Relaxed surfaces of Y2TiN (Immm)

Miller indices refer to the conventional cell with roughly a = 3.6 Å, b = 4.1 Å, c = 11.5 Å. A slab's termination, or an adsorbate's site, needn't be the most stable one. Unless it was free, the lattice is the bulk crystal's, which may come from another functional.

A (001) slab (4 N, 4 Ti and 8 Y atoms), relaxed in r2SCAN:
16
Lattice="4.0349 0 0 0 7.1494 0 0 0 24.5323" pbc="T T F"
Y 0 3.563 7.667
Y 0 7.137 7.667
N 0 1.775 9.282
Ti 2.017 1.776 9.312
N 0 5.35 9.282
Ti 2.017 5.35 9.312
Y 0 3.562 10.962
Y 0 7.137 10.962
Y 2.017 1.769 13.571
Y 2.017 5.344 13.571
Ti 0 3.556 15.221
Ti 0 7.131 15.221
N 2.017 3.556 15.25
N 2.017 7.131 15.25
Y 2.017 1.769 16.865
Y 2.017 5.343 16.865

A (103) slab (4 N, 4 Ti and 8 Y atoms), relaxed in r2SCAN:
16
Lattice="4.0349 0 0 2.0175 8.0022 0 0 0 23.6827" pbc="T T F"
Y 2.017 0.008 7.668
N 2.017 2.298 8.008
Ti 4.035 2.334 8.113
Y 2.017 4.71 8.104
Y 2.017 2.348 10.421
Ti 4.035 4.746 10.501
N 2.017 4.78 10.516
Y 2.017 7.192 10.685
Y 2.017 4.804 12.987
Y 4.035 1.647 13.247
N 2.017 7.216 13.156
Ti 4.035 7.25 13.171
Ti 2.017 1.666 15.553
Y 2.017 7.291 15.568
N 4.035 1.703 15.659
Y 4.035 3.993 15.997

A (011) slab (12 N, 12 Ti and 24 Y atoms), relaxed in r2SCAN with the first 20 atoms held:
48
Lattice="7.1494 0 0 -3.5951 12.5291 0 0 0 26.7599" pbc="T T F"
Ti 0 1.299 11.47
Ti 3.575 1.299 11.47
Ti -1.798 7.564 11.47
Ti 1.777 7.564 11.47
Y 1.786 3.512 12.848
Y 5.361 3.512 12.848
Y -0.011 9.777 12.848
Y 3.563 9.777 12.848
N 0 1.949 13.38
N 3.575 1.949 13.38
N -1.798 8.214 13.38
N 1.777 8.214 13.38
Y 1.788 0.386 13.912
Y 5.363 0.386 13.912
Y -0.009 6.651 13.912
Y 3.566 6.651 13.912
Ti 0 2.599 15.29
Ti 3.575 2.599 15.29
Ti -1.798 8.863 15.29
Ti 1.777 8.863 15.29
Ti -0.029 12.148 7.911
Ti 3.546 12.148 7.911
Y 1.775 2.039 8.956
Y 5.349 2.039 8.956
Y -0.015 8.559 9.124
Y 3.56 8.559 9.124
N -1.794 7.028 9.548
N 1.78 7.028 9.548
N -0.008 0.547 9.608
N 3.566 0.547 9.608
Y 0.005 5.415 10.032
Y 3.579 5.415 10.032
Y -1.817 11.55 10.269
Y 1.758 11.55 10.269
Y -0.001 11.142 16.491
Y 3.574 11.142 16.491
Y 1.772 4.748 16.728
Y 5.347 4.748 16.728
N -0.003 3.135 17.212
N 3.572 3.135 17.212
N -1.789 9.615 17.152
N 1.786 9.615 17.152
Y 1.792 1.604 17.636
Y 5.366 1.604 17.636
Y 0.003 8.124 17.804
Y 3.577 8.124 17.804
Ti -1.789 10.544 18.849
Ti 1.786 10.544 18.849

A (105) slab (6 N, 6 Ti and 12 Y atoms), relaxed in r2SCAN:
24
Lattice="4.0349 0 0 -2.0175 10.7172 0 0 0 25.964" pbc="T T F"
Y 0 2.469 7.736
N 0 4.77 8.231
Ti 2.017 4.713 8.31
Y 0 7.087 8.487
Y 2.017 10.105 9.624
N 0 1.79 10.008
Ti 2.017 1.836 10.031
Y 0 4.178 10.574
Y 2.017 7.124 11.594
Ti 0 9.514 11.981
N 2.017 9.521 11.969
Y 0 1.184 12.369
Y 2.017 4.17 13.597
N 2.017 6.549 13.996
Ti 0 6.557 13.985
Y 2.017 8.947 14.372
Y 2.017 1.176 15.392
Ti 0 3.518 15.935
N 2.017 3.563 15.957
Y 2.017 5.966 16.342
Y 0 8.984 17.478
Ti 0 0.64 17.655
N 2.017 0.584 17.735
Y 2.017 2.885 18.23

A (110) slab (8 N, 8 Ti and 16 Y atoms), relaxed in r2SCAN:
32
Lattice="6.5117 0 0 2.0603 9.8195 0 0 0 26.0027" pbc="T T F"
N 4.968 3.341 8.077
Y 3.887 1.722 8.998
Y 6.899 3.187 9.043
Ti 4.266 4.824 8.964
Y 4.704 7.996 9.031
Y 1.634 6.7 9.081
Ti 2.151 9.757 9.086
N 5.887 1.373 10.319
N 3.646 6.297 10.328
Y 1.385 0.986 11.645
Y 6.941 9.389 11.637
Ti 5.256 2.7 11.702
Y 2.64 4.53 11.665
Y 5.647 5.859 11.654
Ti 3.057 7.686 11.65
N 4.623 4.115 13.014
N 2.427 9.047 12.988
Ti 6.244 0.641 14.3
Y 7.915 7.302 14.347
Y 4.409 8.632 14.338
Y 3.604 2.356 14.357
Y 6.621 3.771 14.364
Ti 3.994 5.477 14.35
N 5.614 1.969 15.683
N 3.405 6.864 15.674
Ti 4.9 3.403 16.917
Y 5.416 6.462 16.919
Y 4.601 0.156 16.961
Y 1.101 1.619 17.006
Y 2.347 5.164 16.969
Ti 2.783 8.337 17.038
N 0.02 -0.001 17.926

A (211) slab (14 N, 14 Ti and 28 Y atoms, net moment 0.2 μB), relaxed in r2SCAN:
56
Lattice="8.6582 0 0 -4.0916 12.2086 0 0 0 28.2485" pbc="T T F"
Ti 3.068 5.371 8.506
Y 3.79 1.787 9.094
Y 5.763 7.779 9.186
N 1.598 6.028 9.437
N 3.437 3.932 9.606
Y 5.905 4.305 9.587
Y -0.56 10.245 9.693
Ti 6.75 1.269 10.004
Ti 0.106 7.137 9.964
Y 1.037 4.052 10.514
Y 3.068 10.29 10.712
N 5.331 2.259 10.869
N -1.296 8.316 10.886
Y 1.039 0.259 11.059
Y 3.046 6.64 11.226
Ti 3.878 3.465 11.712
Ti -2.713 9.399 11.782
Y 4.552 0.38 12.176
Y -1.999 6.429 12.272
N 2.338 4.648 12.437
N 4.645 10.743 12.487
Y 6.801 2.81 12.677
Y 0.271 8.8 12.721
Ti 0.85 5.717 13.312
Ti 3.378 12.035 13.366
Y 1.633 2.714 13.749
Y 3.814 8.967 13.962
N 5.999 0.99 14.082
N -0.508 6.965 14.131
Y 3.754 5.22 14.347
Y -2.392 11.172 14.275
Ti 4.537 2.207 14.754
Ti -1.913 8.161 14.948
Y 1.111 11.358 15.488
N 3.063 3.272 15.635
Y -1.337 5.183 15.551
N 5.406 9.435 15.765
Y 7.392 1.59 16.01
Y 1.033 7.464 15.968
Ti 4.068 10.78 16.433
Ti 1.527 4.333 16.478
Y 2.416 1.3 16.882
Y 4.538 7.684 17.186
N 0.216 5.602 17.374
N 2.634 11.868 17.355
Y 4.485 3.856 17.495
Y -1.722 10.019 17.551
Ti -1.091 6.891 18.117
Ti 5.237 0.822 18.281
Y 1.901 9.912 18.51
N 3.837 2.066 18.681
Y -0.71 3.882 18.872
Y 8.305 0.171 19.022
Y 1.761 5.965 19.177
Ti 2.174 2.757 19.465
N 1.096 4.126 20.092

A (011) slab (6 N, 6 Ti and 12 Y atoms), relaxed in r2SCAN with the first 8 atoms held:
24
Lattice="6.5117 0 0 -1.9512 6.878 0 0 0 25.3816" pbc="T T F"
Y 2.646 0.76 11.47
Y 1.67 4.199 11.47
N 3.661 2.907 12.002
N 2.685 6.346 12.002
Y 5.652 1.615 12.533
Y 4.676 5.054 12.533
Ti 3.036 2.73 13.912
Ti 2.06 6.169 13.912
Y 3.884 1.1 7.804
Y 2.909 4.539 7.804
N 4.854 3.259 8.208
N 3.879 6.698 8.208
Y 0.367 1.955 8.673
Y -0.609 5.394 8.673
Ti 4.32 3.087 10.119
Ti 3.344 6.526 10.119
Y 1.348 0.391 15.202
Y 0.372 3.83 15.202
N 2.366 2.538 15.801
N 1.391 5.977 15.801
Y 4.347 1.24 16.414
Y 3.371 4.679 16.414
Ti 1.564 2.313 17.54
Ti 0.588 5.752 17.54

A (114) slab (12 N, 12 Ti and 24 Y atoms), relaxed in r2SCAN:
48
Lattice="8.2526 0 0 2.6813 10.4426 0 0 0 27.2116" pbc="T T F"
Ti 2.969 10.225 8.264
Y 3.005 7.01 8.52
Y 5.608 0.887 8.56
Y 6.974 6.315 8.611
N 7.898 1.541 8.886
Y 1.871 2.347 9.002
N 9.14 6.822 8.969
Ti 7.254 3.256 9.655
Ti 8.814 8.551 9.776
Y 5.753 9.478 10.355
Y 4.462 4.454 10.544
N 6.838 5.043 10.596
N 8.099 10.261 10.641
Y 9.185 5.513 10.849
Y 7.809 0.458 11.017
Ti 4.817 1.521 11.531
Ti 6.339 6.679 11.688
Y 3.445 7.72 12.415
Y 2.097 2.656 12.564
N 4.448 3.21 12.615
N 5.759 8.404 12.584
Y 6.788 3.742 12.693
Y 8.078 9.073 12.759
Ti 5.206 10.126 13.525
Ti 4.037 4.876 13.691
Y 8.026 0.817 14.524
Y 9.418 5.928 14.458
N 2.114 1.349 14.601
N 3.484 6.598 14.632
Y 4.464 1.903 14.652
Y 5.797 7.282 14.801
Ti 2.904 8.322 15.528
Ti 1.745 3.037 15.686
Y 7.005 4.102 16.201
Y 8.31 9.488 16.368
N 9.397 4.74 16.576
N 10.658 9.958 16.62
Y 2.1 0.105 16.672
Y 3.491 5.523 16.861
Ti 8.684 6.45 17.441
Ti 7.56 1.303 17.56
Y 4.69 2.211 18.214
N 8.357 8.179 18.249
N 6.915 3.018 18.33
Y 2.27 8.687 18.605
Y 0.954 3.671 18.656
Y 6.238 7.988 18.694
Ti 6.273 4.775 18.957

A (101) slab (4 N, 4 Ti and 8 Y atoms), relaxed in r2SCAN:
16
Lattice="4.0349 0 0 -2.0175 6.1913 0 0 0 28.0472" pbc="T T F"
Y 0 6.162 7.754
Ti 2.017 4.124 8.912
N 0 4.287 8.995
Y 0 2.074 10.085
Y 0 5.26 11.135
N 0 3.118 12.3
Ti 2.017 3.118 12.297
Y 0 1.032 13.541
Y 0 4.167 14.506
N 0 2.081 15.748
Ti 2.017 2.082 15.751
Y 2.017 6.131 16.913
Y 0 3.125 17.962
N 0 0.912 19.053
Ti 2.017 1.075 19.136
Y 2.017 5.229 20.294

A (110) slab (8 N, 8 Ti and 16 Y atoms), relaxed in r2SCAN with the first 16 atoms held:
32
Lattice="6.5117 0 0 2.0603 9.8195 0 0 0 24.6662" pbc="T T F"
Ti 0 0 10.327
Y 3.896 1.773 10.326
Y 6.902 3.137 10.328
Ti 4.286 4.91 10.327
Y 1.67 6.682 10.326
Y 4.676 8.047 10.328
N 5.887 1.375 11.665
N 3.661 6.284 11.665
Y 1.366 0.977 13.004
Ti 5.262 2.749 13.003
Y 2.646 4.522 13.001
Y 5.652 5.886 13.004
Ti 3.036 7.659 13.003
Y 6.932 9.432 13.001
N 4.637 4.124 14.34
N 2.411 9.034 14.34
Y 1.689 0.411 7.738
Ti 5.532 2.169 7.699
Y 2.884 3.909 7.719
Y 5.975 5.321 7.738
Ti 3.306 7.079 7.699
Y 7.17 8.819 7.719
N 4.909 3.542 8.996
N 2.683 8.451 8.996
Ti 6.178 0.724 15.648
Y 3.589 2.383 15.65
Y 6.644 3.767 15.643
Ti 3.952 5.634 15.648
Y 7.875 7.292 15.65
Y 4.419 8.677 15.643
N 5.525 2.18 16.586
N 3.299 7.09 16.586

A (217) slab (18 N, 18 Ti and 36 Y atoms), relaxed in r2SCAN:
72
Lattice="8.2526 0 0 0.7085 17.6382 0 0 0 25.9368" pbc="T T F"
Y 6.024 17.088 7.744
Y 1.739 16.071 7.825
N 3.874 16.85 8.002
Ti 2.684 0.914 8.748
Ti 3.405 9.923 8.69
Y 8.092 2.12 8.904
Y 4.397 3.467 8.938
Y 8.565 10.995 8.924
N 2.156 2.831 9.022
Y 4.831 12.552 8.981
N 2.628 11.647 9.062
Ti 1.53 4.656 9.593
Ti 1.973 13.462 9.59
Y 7.049 6.048 10.079
Y 3.448 7.076 10.106
Y 7.46 14.813 10.127
N 1.571 15.411 10.067
N 1.165 6.523 10.18
Y 3.966 15.844 10.184
Ti 0.717 8.432 10.614
Ti 1.12 17.296 10.648
Y 6.041 9.733 11.139
Y 5.687 0.878 11.206
N 8.03 1.504 11.205
N 8.423 10.338 11.151
Y 2.561 10.931 11.335
Y 2.112 2.182 11.353
Ti 7.554 3.404 11.729
Ti 7.979 12.226 11.777
Y 4.744 4.617 12.397
N 7.061 5.269 12.368
Y 1.515 14.733 12.445
Y 1.138 5.874 12.456
Y 5.136 13.413 12.458
N 7.46 14.064 12.459
Ti 6.548 7.148 12.929
Ti 6.93 15.927 13.024
Y 3.713 8.347 13.512
N 6.021 9.011 13.496
Y 8.344 9.66 13.496
Y 4.091 17.204 13.504
N 5.713 0.167 13.588
Y 8.032 0.813 13.553
Ti 5.225 2.033 14.231
Ti 5.504 10.849 14.18
Y 2.409 3.248 14.594
Y 2.668 12.142 14.619
N 4.742 3.933 14.747
Y 7.084 4.564 14.752
N 5.057 12.737 14.804
Y 7.439 13.345 14.817
Ti 4.102 5.779 15.299
Ti 4.51 14.643 15.34
Y 1.261 7.235 15.772
Y 6.02 8.259 15.827
N 4.065 16.552 15.78
N 3.656 7.664 15.887
Y 1.783 16 15.855
Y 6.435 17.023 15.877
Ti 2.992 0.782 16.365
Ti 3.256 9.613 16.37
N 2.361 2.609 16.927
N 2.599 11.428 16.893
Y 0.119 1.97 17.009
Y 8.648 10.521 16.972
Y 4.915 12.082 17.032
Y 4.676 3.323 17.051
Ti 1.829 4.525 17.19
Ti 1.82 13.151 17.262
N 1.356 6.222 17.952
Y 3.49 6.996 18.129
Y 7.461 5.993 18.217

A (031) slab (16 N, 16 Ti and 32 Y atoms, net moment 2.9 μB), relaxed in r2SCAN with the first 26 atoms held:
64
Lattice="7.1494 0 0 -1.8179 17.9064 0 0 0 25.5091" pbc="T T F"
Y -0.009 4.707 10.695
Y 3.566 4.707 10.695
Ti 0 0.455 11.177
Ti 3.575 0.455 11.177
Y 1.766 14.108 11.659
Y 5.341 14.108 11.659
N -0.02 12.468 11.845
N 3.554 12.468 11.845
Y 1.768 10.828 12.031
Y 5.343 10.828 12.031
Ti 1.777 6.575 12.513
Ti 5.352 6.575 12.513
Y 1.786 2.322 12.996
Y 5.361 2.322 12.996
N 0 0.682 13.182
N 3.575 0.682 13.182
Y -0.029 16.948 13.368
Y 3.545 16.948 13.368
Ti -0.02 12.695 13.85
Ti 3.554 12.695 13.85
Y -0.011 8.442 14.332
Y 3.563 8.442 14.332
N 1.777 6.802 14.518
N 5.352 6.802 14.518
Y -0.009 5.162 14.704
Y 3.566 5.162 14.704
Y 1.742 13.536 7.799
Y 5.311 13.611 7.847
N -0.026 11.876 7.872
N 3.54 11.879 7.877
Y 5.336 10.375 8.09
Y 1.756 10.326 8.152
Ti 5.351 6.128 8.611
Ti 1.777 6.209 8.602
Y 1.791 1.895 9.106
Y 5.372 1.94 9.147
N 0.018 0.352 9.19
N 3.585 0.357 9.2
Y -0.034 16.524 9.324
Y 3.558 16.553 9.29
Ti -0.04 12.19 9.873
Ti 3.549 12.174 9.877
Y -0.01 8.013 10.377
Y 3.565 8.016 10.378
N 1.778 6.36 10.492
N 5.352 6.357 10.492
Ti -0.004 0.891 15.185
Ti 3.581 0.89 15.182
Y 1.771 14.641 15.536
Y 5.342 14.639 15.532
N -0.016 12.985 15.843
N 3.557 12.996 15.838
Y 1.775 11.371 16.158
Y 5.346 11.375 16.163
Ti 5.348 6.95 16.426
Ti 1.77 7.003 16.424
Y 5.364 2.749 16.841
Y 1.781 2.679 16.925
N -0.002 1.128 17.175
N 3.581 1.127 17.157
Y -0.027 17.315 17.202
Y 3.552 17.391 17.281
Ti -0.014 13.524 17.691
Ti 3.556 13.548 17.695

A (305) slab (10 N, 10 Ti and 20 Y atoms), relaxed in r2SCAN:
40
Lattice="4.0349 0 0 2.0175 19.9244 0 0 0 27.0047" pbc="T T F"
Ti 4.035 15.157 7.989
N 2.017 15.424 7.99
Y 2.017 17.6 8.614
Y 2.017 0.857 9.025
Y 4.035 11.698 9.65
N 2.017 3.047 9.855
Ti 4.035 3.068 9.923
Y 2.017 14.69 10.241
Y 2.017 5.355 10.555
N 2.017 16.999 10.952
Ti 4.035 17.016 10.96
Y 4.035 8.623 11.083
Y 2.017 19.29 11.734
N 4.035 10.92 11.843
Ti 2.017 10.978 11.943
Y 2.017 2.477 12.19
Y 4.035 13.213 12.8
N 2.017 4.794 12.885
Ti 4.035 4.785 12.877
Y 2.017 16.385 13.336
Y 2.017 7.092 13.663
N 2.017 18.683 14.114
Ti 4.035 18.692 14.123
Y 4.035 10.264 14.198
Y 4.035 1.075 14.811
Ti 2.017 12.499 15.054
N 4.035 12.557 15.155
Y 2.017 4.187 15.265
Y 4.035 14.854 15.917
N 2.017 6.478 16.047
Ti 4.035 6.461 16.038
Y 2.017 18.121 16.444
Y 2.017 8.788 16.758
Ti 2.017 0.483 17.079
N 4.035 0.505 17.145
Y 4.035 11.778 17.348
Y 4.035 2.696 17.975
Y 2.017 5.878 18.384
N 2.017 8.053 19.008
Ti 4.035 8.321 19.009

A (012) slab (14 N, 14 Ti and 28 Y atoms, net moment 1.6 μB), relaxed in r2SCAN:
56
Lattice="7.1494 0 0 -3.5951 14.3464 0 0 0 26.7872" pbc="T T F"
Y 0.007 8.089 8.111
Y 3.58 8.09 8.077
Ti -1.809 10.709 8.385
Ti 1.815 10.666 8.397
Y -0.003 13.132 9.178
Y 3.565 13.136 9.181
Y 1.799 2.288 9.667
Y 5.373 2.291 9.673
Ti 0.013 4.8 9.953
Ti 3.581 4.806 9.957
N -1.797 11.722 10.062
N 1.777 11.723 10.078
Y -1.776 7.156 10.919
Y 1.788 7.162 10.918
N 3.582 2.978 11.037
Y -0.014 10.363 11.02
Y 3.567 10.373 11.032
N 0.013 2.969 11.055
N 0.006 5.752 11.713
N 3.58 5.757 11.71
Ti -1.794 12.865 11.739
Ti 1.775 12.862 11.74
Y 0.013 1.04 12.445
Y 3.581 1.04 12.435
Y 1.793 4.205 12.433
Y 5.37 4.204 12.433
Ti 0 6.809 13.394
Ti 3.575 6.809 13.394
N -1.798 13.982 13.394
N 1.777 13.982 13.394
Y -0.013 12.578 14.342
Y -1.793 9.413 14.355
Y 1.78 9.414 14.355
Y 3.568 12.578 14.352
Ti 1.794 0.753 15.048
Ti 5.374 0.756 15.047
N -0.006 7.866 15.074
N 3.569 7.861 15.077
N -0.013 10.649 15.733
Y 3.583 3.245 15.755
Y 0.014 3.255 15.768
N 3.567 10.64 15.751
Y 1.776 6.462 15.868
Y 5.361 6.456 15.869
N 1.797 1.896 16.725
N 5.372 1.895 16.71
Ti -0.013 8.818 16.834
Ti 3.568 8.812 16.83
Y -1.799 11.33 17.12
Y 1.776 11.327 17.115
Y 0.003 0.486 17.609
Y 3.584 0.482 17.606
Ti 1.809 2.909 18.402
Ti 5.334 2.952 18.39
Y -0.007 5.529 18.676
Y 3.569 5.528 18.71

A (134) slab (18 N, 18 Ti and 36 Y atoms), relaxed in r2SCAN with the first 26 atoms held:
72
Lattice="12.3081 0 0 5.0924 11.9987 0 0 0 25.7264" pbc="T T F"
Ti 1.984 0.515 11.125
Ti 4.53 6.514 11.125
Y 5.067 0.981 11.639
Y 7.613 6.981 11.639
N 8.115 4.6 11.705
N 10.661 10.6 11.705
Y 8.617 2.219 11.771
Y 11.163 8.219 11.771
Ti 11.7 2.686 12.284
Ti 14.246 8.686 12.284
Y 2.475 3.153 12.797
Y 5.021 9.152 12.797
N 2.976 0.772 12.863
Y 6.024 4.391 12.929
N 5.522 6.772 12.863
Y 8.57 10.39 12.929
Ti 9.107 4.858 13.442
Ti 11.653 10.857 13.442
N 12.692 2.944 14.022
Y 12.19 5.324 13.955
N 15.238 8.943 14.022
Y 14.736 11.324 13.955
Y 0.885 0.563 14.088
Y 3.432 6.562 14.088
Ti 3.968 1.03 14.601
Ti 6.515 7.029 14.601
Ti 17.069 11.77 7.981
Y 2.921 0.189 8.11
Y 5.565 6.269 8.178
Y 8.997 7.885 8.245
Y 6.531 1.896 8.326
N 5.882 4.036 8.478
N 8.47 9.994 8.485
Ti 9.746 1.942 8.906
Ti 12.19 8.204 8.901
Y 12.732 2.504 9.253
Y 15.371 8.599 9.294
N 0.932 0.134 9.43
N 3.633 6.216 9.408
Y 3.904 3.813 9.548
Y 6.471 9.746 9.61
Ti 9.707 10.355 9.937
Ti 7.105 4.358 9.98
Y 10.197 4.801 10.428
N 13.265 8.433 10.525
Y 12.786 10.844 10.471
N 10.696 2.402 10.564
Y 13.762 6.048 10.578
Y 16.287 11.996 10.78
Y 9.612 7.547 14.948
Y 7.045 1.496 15.148
N 10.111 5.141 15.163
N 12.634 11.11 15.202
Y 10.609 2.742 15.298
Y 13.114 8.699 15.256
Ti 1.394 3.185 15.746
Ti 16.193 9.187 15.79
Y 7.12 9.796 16.117
Y 4.594 3.731 16.178
N 4.866 1.328 16.318
N 7.565 7.409 16.297
Y 10.529 10.945 16.432
Y 8.074 5.039 16.472
Ti 11.06 5.6 16.821
Ti 13.709 11.339 16.825
N 2.616 3.507 17.249
N 5.12 9.549 17.242
Y 14.275 5.649 17.399
Y 2.934 1.275 17.549
Y 16.903 11.658 17.482
Y 5.576 7.355 17.616
Ti 8.827 7.768 17.747

A (125) slab (8 N, 8 Ti and 16 Y atoms), relaxed in r2SCAN:
32
Lattice="8.2094 0 0 -3.687 7.3832 0 0 0 25.7335" pbc="T T F"
Y 4.593 3.624 7.725
Y 7.324 0.15 8.148
Ti 1.937 1.859 8.176
N 5.951 1.887 8.279
Y 1.382 4.821 8.937
Ti -1.094 3.002 9.367
N 2.981 3.036 9.375
Y 4.494 1.199 9.908
Y -1.764 6.024 10.356
N -0.136 4.222 10.707
Ti 3.91 4.24 10.71
Y 1.404 2.336 11.104
Y 3.418 7.11 11.923
Ti 0.837 5.293 12.114
N 4.961 5.266 12.125
Y 6.495 3.403 12.363
Y 3.993 0.728 13.364
Ti -2.245 6.221 13.612
N 1.841 6.249 13.601
Y 3.383 4.405 13.803
Y 0.875 1.795 14.622
N -1.272 7.293 15.019
Ti 2.891 7.275 15.016
Y 0.356 5.491 15.371
Y 5.995 2.932 15.818
Ti 3.373 1.13 16.359
N 7.508 1.095 16.351
Y -2.79 6.694 16.79
N 4.537 2.245 17.447
Ti 0.342 2.272 17.551
Y 3.164 3.982 17.578
Y 5.895 0.508 18

A (215) slab (16 N, 16 Ti and 32 Y atoms), relaxed in r2SCAN:
64
Lattice="8.2526 0 0 0.3471 15.4159 0 0 0 26.0584" pbc="T T F"
Ti 8.226 0.085 7.765
Y 6.917 9.004 8.041
Y 2.859 1.299 8.105
N 0.6 1.757 8.486
N 4.938 9.644 8.589
Y 2.661 9.98 8.732
Y 6.52 2.398 8.803
Ti 1.111 3.498 9.335
Y 3.799 5.088 9.272
Y 8.115 12.747 9.38
Ti 5.39 11.222 9.592
N 1.561 5.393 9.802
N 5.852 13.126 9.894
Y 7.45 5.835 10.068
Y 3.488 13.62 10.152
Ti 6.214 15.088 10.151
Ti 1.849 7.326 10.287
Y 4.797 8.372 10.629
Y 0.479 0.757 10.682
N 2.494 9.165 10.922
N 6.409 1.455 10.992
Y 4.043 1.964 11.347
Y 8.379 9.738 11.296
Ti 7.042 3.237 11.737
Ti 3.148 10.97 11.672
Y 1.613 4.726 12.098
Y 5.916 12.526 12.221
N 7.485 5.106 12.388
N 3.516 12.814 12.458
Y 5.141 5.63 12.782
Y 1.171 13.285 12.823
Ti 7.932 7.01 12.922
Ti 3.906 14.678 13.137
Y 2.415 8.401 13.237
Y 6.351 0.641 13.279
N 8.323 8.873 13.602
N 4.006 1.166 13.672
Y 5.923 9.162 13.84
Y 1.626 1.547 13.962
Ti 4.45 3.034 14.324
Ti 0.439 10.717 14.389
Y 7.45 4.308 14.713
Y 3.46 11.95 14.765
N 5.083 4.816 15.069
N 1.093 12.522 15.139
Y 2.761 5.513 15.378
Y 7.042 13.315 15.431
Ti 1.737 14.362 15.772
Ti 5.624 6.6 15.91
Y 8.351 8.067 15.908
Y 4.042 0.436 15.992
N 5.987 8.562 16.166
N 1.679 0.878 16.258
Ti 6.449 10.466 16.469
Ti 2.129 2.773 16.727
Y 3.724 8.94 16.681
Y 7.693 1.183 16.788
Y 4.972 3.873 17.257
Y 0.925 11.707 17.329
N 6.901 12.043 17.472
N 2.64 4.514 17.575
Y 0.381 4.972 17.956
Y 4.922 12.682 18.019
Ti 3.266 6.186 18.296

A (123) slab (8 N, 8 Ti and 16 Y atoms), relaxed in r2SCAN:
32
Lattice="6.5117 0 0 -0.7011 8.1794 0 0 0 26.8091" pbc="T T F"
Y 5.895 3.931 7.643
Y 2.234 6.402 7.842
Ti 4.382 1.043 7.933
N 4.13 5.148 8.067
Ti 3.311 3.954 9.357
Y 5.053 6.75 9.424
N 2.997 8.083 9.395
Y 1.665 1.306 9.455
Y 4.677 1.567 10.894
N 2.665 2.923 10.991
Ti 2.273 7.049 10.967
Y 0.696 4.319 11.12
Y 3.696 4.593 12.443
Ti 2.038 1.878 12.593
N 1.707 5.97 12.596
Y -0.287 7.356 12.788
Y 2.732 7.636 14.022
N 1.439 0.844 14.214
Ti 1.108 4.935 14.216
Y 5.962 2.22 14.368
Y 2.45 2.494 15.69
N 0.482 3.891 15.82
Ti 0.172 7.943 15.843
Y 4.982 5.246 15.917
Y 4.606 0.064 17.386
Y 1.482 5.509 17.354
N -0.551 6.909 17.415
Ti -0.163 2.861 17.455
N 5.529 1.665 18.743
Ti 5.278 5.769 18.877
Y 0.911 0.412 18.969
Y 3.763 2.883 19.166

A (116) slab (14 N, 14 Ti and 28 Y atoms, net moment 0.6 μB), relaxed in r2SCAN:
56
Lattice="10.0333 0 0 -1.0399 10.7311 0 0 0 26.4232" pbc="T T F"
Y 6.508 5.589 8.069
Y 6.078 10.68 8.113
Ti -0.847 10.588 8.355
N 8.937 1.32 8.736
Y 0.238 7.542 8.697
N 8.282 6.695 8.78
Ti 7.581 2.701 9.223
Y 0.608 2.872 9.201
Y 4.457 2.748 9.452
Ti 7.303 8.229 9.484
Y 4.074 8.138 9.62
N 6.371 4.192 9.958
N 5.944 9.556 10.187
Y 8.4 5.392 10.666
Y 2.556 0.1 10.902
Ti 5.707 0.196 10.911
Y 8.854 0.288 10.904
Ti 5.225 5.543 10.936
Y 2.076 5.639 11.197
N 4.389 1.607 11.514
N 4.04 6.974 11.715
Y 6.37 2.947 12.105
Y 5.951 8.336 12.3
Ti 3.21 3.033 12.356
Y -0.34 8.29 12.491
Ti 2.826 8.401 12.524
Y 0.119 3.146 12.807
N 1.442 9.788 13.102
N 2.103 4.445 13.331
Y 4.33 0.508 13.715
Ti 1.207 0.443 13.878
Y 4.042 5.774 13.865
Y 7.772 5.754 14.139
Ti 0.892 5.862 14.124
Y 8.155 0.642 14.317
N -0.465 7.257 14.728
N 0.178 1.867 14.911
Y 1.361 8.733 15.312
Ti 8.244 8.661 15.341
Y 2.159 3.218 15.44
Y 5.865 3.169 15.598
Y 5.062 8.906 15.646
Ti 9.012 3.287 15.697
N 7.705 4.672 16.327
N 7.147 10.014 16.369
Ti 6.261 6 16.844
Y 0.172 0.579 16.897
Y -0.574 6.224 16.889
Ti 7.101 0.799 17.248
Y 4.081 0.612 17.392
N 5.186 7.515 17.434
Y 3.239 6.58 17.576
N 5.766 2.178 17.801
Ti 4.429 3.635 18.089
Y 6.949 8.619 18.258
Y 7.492 3.625 18.413

A (305) slab (10 N, 10 Ti and 20 Y atoms), relaxed in r2SCAN:
40
Lattice="4.0349 0 0 2.0175 19.9244 0 0 0 25.2964" pbc="T T F"
Y 2.017 16.182 7.74
Ti 2.017 7.476 8.065
N 4.035 7.706 8.118
Y 4.035 19.196 8.171
Y 4.035 9.882 8.756
N 2.017 1.481 9.02
Ti 4.035 1.549 9.022
Y 2.017 13.127 9.247
Y 2.017 3.826 9.753
N 2.017 15.432 9.971
Ti 4.035 15.474 10.042
Y 4.035 6.952 10.343
Y 2.017 17.735 10.839
Ti 2.017 9.29 11.106
N 4.035 9.266 11.079
Y 2.017 0.903 11.327
Y 4.035 11.588 11.844
N 2.017 3.196 12.077
Ti 4.035 3.211 12.082
Y 2.017 14.803 12.344
Y 2.017 5.455 12.947
Ti 4.035 17.047 13.21
N 2.017 17.062 13.215
Y 4.035 8.672 13.446
Y 2.017 19.356 13.966
Ti 2.017 10.971 14.184
N 4.035 10.994 14.211
Y 2.017 2.524 14.453
Y 4.035 13.308 14.947
Ti 4.035 4.785 15.248
N 2.017 4.828 15.32
Y 2.017 16.432 15.539
Y 2.017 7.133 16.042
Ti 4.035 18.708 16.272
N 2.017 18.776 16.273
Y 4.035 10.378 16.535
Y 4.035 1.062 17.121
N 4.035 12.553 17.173
Ti 2.017 12.785 17.225
Y 2.017 4.078 17.55
